Relaxed structures: P42/mnm TiO2(100) on Pn-3m Ag2O(100)

5 cells of TiO2(100) on 3 of Ag2O(100), with [010] along [010]; the film is strained by +3.1% and −4.1% in the plane and +0.1% along its normal. The learned potential PET-MAD placed the film on the substrate, for up to three pairs of terminations. DFT then relaxed up to 6 Å on each side of the interface, with the rest of the substrate held and the rest of the film rigid, and the same atoms of each slab alone.

The interface (60 Ag, 110 O and 40 Ti atoms), relaxed in r2SCAN+rVV10:
210
Lattice="4.7286 0 0 0 14.1857 0 0 0 56" pbc="T T F"
Ag 3.579 1.167 7.533
Ag 3.579 5.896 7.533
Ag 3.579 10.625 7.533
O 2.055 2.689 7.76
O 2.055 7.417 7.76
O 2.055 12.146 7.76
Ag 1.121 1.397 9.031
Ag 3.346 3.624 9.031
Ag 1.121 6.126 9.031
Ag 3.346 8.352 9.031
Ag 1.121 10.854 9.031
Ag 3.346 13.081 9.031
O 0.004 0.011 10.12
O 0.004 4.739 10.12
O 0.004 9.468 10.12
Ag 1.177 3.559 11.335
Ag 1.177 8.288 11.335
Ag 1.177 13.016 11.335
Ag 3.56 1.176 11.351
Ag 3.56 5.904 11.351
Ag 3.56 10.633 11.351
O 2.364 2.364 12.53
O 2.364 7.093 12.53
O 2.364 11.821 12.53
Ag 1.182 1.182 13.712
Ag 3.546 3.546 13.712
Ag 1.182 5.911 13.712
Ag 3.546 8.275 13.712
Ag 1.182 10.639 13.712
Ag 3.546 13.004 13.712
O 0 0 14.894
O 0 4.729 14.894
O 0 9.457 14.894
Ag 3.546 1.182 16.076
Ag 1.182 3.546 16.076
Ag 3.546 5.911 16.076
Ag 1.182 8.275 16.076
Ag 3.546 10.639 16.076
Ag 1.182 13.004 16.076
O 2.364 2.364 17.258
O 2.364 7.093 17.258
O 2.364 11.821 17.258
Ag 1.182 1.182 18.441
Ag 3.546 3.546 18.441
Ag 1.182 5.911 18.441
Ag 3.546 8.275 18.441
Ag 1.182 10.639 18.441
Ag 3.546 13.004 18.441
O 0 0 19.623
O 0 4.729 19.623
O 0 9.457 19.623
Ag 3.546 1.182 20.805
Ag 1.182 3.546 20.805
Ag 3.546 5.911 20.805
Ag 1.182 8.275 20.805
Ag 3.546 10.639 20.805
Ag 1.182 13.004 20.805
O 2.364 2.364 21.987
O 2.364 7.093 21.987
O 2.364 11.821 21.987
Ag 1.182 1.182 23.169
Ag 3.546 3.546 23.169
Ag 1.182 5.911 23.169
Ag 3.546 8.275 23.169
Ag 1.182 10.639 23.169
Ag 3.546 13.004 23.169
O 0 0 24.351
O 0 4.729 24.351
O 0 9.457 24.351
Ag 3.737 6.163 25.411
Ag 3.512 1.152 25.526
Ag 1.148 3.461 25.505
Ag 1.381 8.53 25.511
Ag 3.645 10.757 25.592
Ag 1.195 13.019 25.6
O 2.75 7.501 26.589
O 2.312 2.272 26.731
O 2.447 11.921 26.844
Ag 1.379 6.033 27.257
Ag 3.414 3.875 27.54
Ag 0.903 1.294 27.901
Ag 3.823 8.688 27.868
Ag 3.303 13.502 27.944
Ag 1.354 10.489 28.003
O 4.565 5.323 28.48
Ag 0.96 3.729 29.305
O 4.333 0.607 29.36
O 0.01 9.658 29.496
Ag 0.566 12.542 29.624
Ag 0.585 7.064 29.674
O 2.439 2.532 30.319
O 2.503 11.101 30.318
O 2.468 8.11 30.354
O 2.474 5.32 30.481
O 2.245 13.748 30.537
Ti 3.538 9.613 30.84
Ti 3.375 0.983 30.867
Ti 3.021 3.867 31.564
Ti 2.992 6.749 31.555
Ti 2.97 12.376 31.647
O 4.22 2.431 32.045
O 4.271 8.122 32.051
O 4.194 10.958 32.13
O 4.203 13.771 32.084
O 4.187 5.294 32.215
O 1.656 1.009 32.824
O 1.703 3.882 32.806
O 1.703 6.69 32.829
O 1.65 9.572 32.839
O 1.673 12.362 32.882
Ti 0.737 2.378 33.566
Ti 0.748 8.195 33.584
Ti 0.658 10.914 33.709
Ti 0.657 13.836 33.683
Ti 0.592 5.288 33.8
O 4.46 1.045 34.538
O 4.422 12.385 34.544
O 4.462 3.848 34.556
O 4.46 6.717 34.564
O 4.457 9.518 34.557
O 2.126 2.451 35.069
O 2.113 5.282 35.074
O 2.127 8.116 35.075
O 2.099 10.957 35.096
O 2.1 13.798 35.086
Ti 3.025 1.025 35.982
Ti 3.025 3.862 35.982
Ti 3.025 6.699 35.982
Ti 3.025 9.536 35.982
Ti 3.025 12.373 35.982
O 3.921 2.447 36.917
O 3.921 5.284 36.917
O 3.921 8.121 36.917
O 3.921 10.958 36.917
O 3.921 13.795 36.917
O 1.554 1.032 37.343
O 1.554 3.869 37.343
O 1.554 6.707 37.343
O 1.554 9.544 37.343
O 1.554 12.381 37.343
Ti 0.66 2.446 38.278
Ti 0.66 5.283 38.278
Ti 0.66 8.12 38.278
Ti 0.66 10.957 38.278
Ti 0.66 13.794 38.278
O 4.498 1.025 39.216
O 4.498 3.862 39.216
O 4.498 6.699 39.216
O 4.498 9.536 39.216
O 4.498 12.373 39.216
O 2.136 2.44 39.638
O 2.136 5.277 39.638
O 2.136 8.115 39.638
O 2.136 10.952 39.638
O 2.136 13.789 39.638
Ti 3.025 1.025 40.576
Ti 3.025 3.862 40.576
Ti 3.025 6.699 40.576
Ti 3.025 9.536 40.576
Ti 3.025 12.373 40.576
O 3.921 2.447 41.511
O 3.921 5.284 41.511
O 3.921 8.121 41.511
O 3.921 10.958 41.511
O 3.921 13.795 41.511
O 1.554 1.032 41.937
O 1.554 3.869 41.937
O 1.554 6.707 41.937
O 1.554 9.544 41.937
O 1.554 12.381 41.937
Ti 0.66 2.446 42.872
Ti 0.66 5.283 42.872
Ti 0.66 8.12 42.872
Ti 0.66 10.957 42.872
Ti 0.66 13.794 42.872
O 4.54 1.03 43.813
O 4.54 3.867 43.813
O 4.54 6.704 43.813
O 4.54 9.542 43.813
O 4.54 12.379 43.813
O 2.174 2.449 44.255
O 2.174 5.286 44.255
O 2.174 8.123 44.255
O 2.174 10.96 44.255
O 2.174 13.798 44.255
Ti 2.994 1.031 45.199
Ti 2.994 3.868 45.199
Ti 2.994 6.705 45.199
Ti 2.994 9.542 45.199
Ti 2.994 12.379 45.199
O 4.026 2.448 46.093
O 4.026 5.286 46.093
O 4.026 8.123 46.093
O 4.026 10.96 46.093
O 4.026 13.797 46.093
O 1.78 1.031 46.621
O 1.78 3.868 46.621
O 1.78 6.705 46.621
O 1.78 9.542 46.621
O 1.78 12.379 46.621
Ti 0.585 2.445 47.417
Ti 0.585 5.282 47.417
Ti 0.585 8.119 47.417
Ti 0.585 10.956 47.417
Ti 0.585 13.793 47.417
O 0.116 1.029 48.457
O 0.116 3.866 48.457
O 0.116 6.703 48.457
O 0.116 9.54 48.457
O 0.116 12.377 48.457

The strained slab of P42/mnm TiO2(100) alone (80 O and 40 Ti atoms), relaxed in r2SCAN+rVV10:
120
Lattice="4.7286 0 0 0 14.1857 0 0 0 32" pbc="T T F"
O 2.487 2.445 6.97
O 2.486 5.282 6.97
O 2.487 8.12 6.97
O 2.486 10.957 6.97
O 2.486 13.794 6.97
Ti 2.952 1.027 8.009
Ti 2.952 3.864 8.009
Ti 2.952 6.701 8.009
Ti 2.952 9.538 8.008
Ti 2.952 12.375 8.009
O 4.139 2.446 8.811
O 4.139 5.283 8.811
O 4.139 8.12 8.811
O 4.139 10.957 8.811
O 4.139 13.794 8.811
O 1.666 1.027 9.339
O 1.666 3.864 9.339
O 1.666 6.701 9.339
O 1.666 9.539 9.339
O 1.666 12.376 9.339
Ti 0.635 2.446 10.229
Ti 0.634 5.284 10.231
Ti 0.636 8.121 10.229
Ti 0.635 10.958 10.23
Ti 0.635 13.795 10.23
O 4.535 1.027 11.172
O 4.535 3.864 11.172
O 4.535 6.702 11.172
O 4.535 9.538 11.172
O 4.534 12.376 11.172
O 2.17 2.446 11.616
O 2.17 5.283 11.616
O 2.17 8.12 11.616
O 2.17 10.957 11.616
O 2.17 13.794 11.616
Ti 3.026 1.024 12.554
Ti 3.026 3.861 12.554
Ti 3.026 6.699 12.554
Ti 3.026 9.536 12.554
Ti 3.026 12.373 12.554
O 3.922 2.446 13.49
O 3.922 5.283 13.49
O 3.922 8.12 13.49
O 3.922 10.957 13.49
O 3.922 13.795 13.49
O 1.556 1.032 13.915
O 1.556 3.869 13.915
O 1.556 6.706 13.915
O 1.556 9.543 13.915
O 1.556 12.38 13.915
Ti 0.662 2.445 14.85
Ti 0.662 5.283 14.85
Ti 0.662 8.12 14.85
Ti 0.662 10.957 14.85
Ti 0.662 13.794 14.85
O 4.499 1.024 15.788
O 4.499 3.861 15.788
O 4.499 6.699 15.788
O 4.499 9.536 15.788
O 4.499 12.373 15.788
O 2.137 2.44 16.21
O 2.137 5.277 16.21
O 2.137 8.114 16.21
O 2.137 10.951 16.21
O 2.137 13.788 16.21
Ti 3.026 1.024 17.148
Ti 3.026 3.861 17.148
Ti 3.026 6.699 17.148
Ti 3.026 9.536 17.148
Ti 3.026 12.373 17.148
O 3.922 2.446 18.084
O 3.922 5.283 18.084
O 3.922 8.12 18.084
O 3.922 10.957 18.084
O 3.922 13.795 18.084
O 1.556 1.032 18.509
O 1.556 3.869 18.509
O 1.556 6.706 18.509
O 1.556 9.543 18.509
O 1.556 12.38 18.509
Ti 0.662 2.445 19.444
Ti 0.662 5.283 19.444
Ti 0.662 8.12 19.444
Ti 0.662 10.957 19.444
Ti 0.662 13.794 19.444
O 4.541 1.03 20.386
O 4.541 3.867 20.386
O 4.541 6.704 20.386
O 4.541 9.541 20.386
O 4.541 12.378 20.386
O 2.176 2.449 20.827
O 2.176 5.286 20.827
O 2.176 8.123 20.827
O 2.176 10.96 20.827
O 2.176 13.797 20.827
Ti 2.996 1.03 21.771
Ti 2.996 3.867 21.771
Ti 2.996 6.705 21.771
Ti 2.996 9.542 21.771
Ti 2.996 12.379 21.771
O 4.027 2.448 22.666
O 4.027 5.285 22.666
O 4.027 8.122 22.666
O 4.027 10.959 22.666
O 4.027 13.796 22.666
O 1.781 1.03 23.194
O 1.781 3.868 23.194
O 1.781 6.705 23.194
O 1.781 9.542 23.194
O 1.781 12.379 23.194
Ti 0.586 2.444 23.99
Ti 0.586 5.282 23.99
Ti 0.586 8.119 23.99
Ti 0.586 10.956 23.99
Ti 0.586 13.793 23.99
O 0.117 1.028 25.029
O 0.117 3.865 25.029
O 0.117 6.702 25.029
O 0.117 9.54 25.029
O 0.117 12.377 25.029
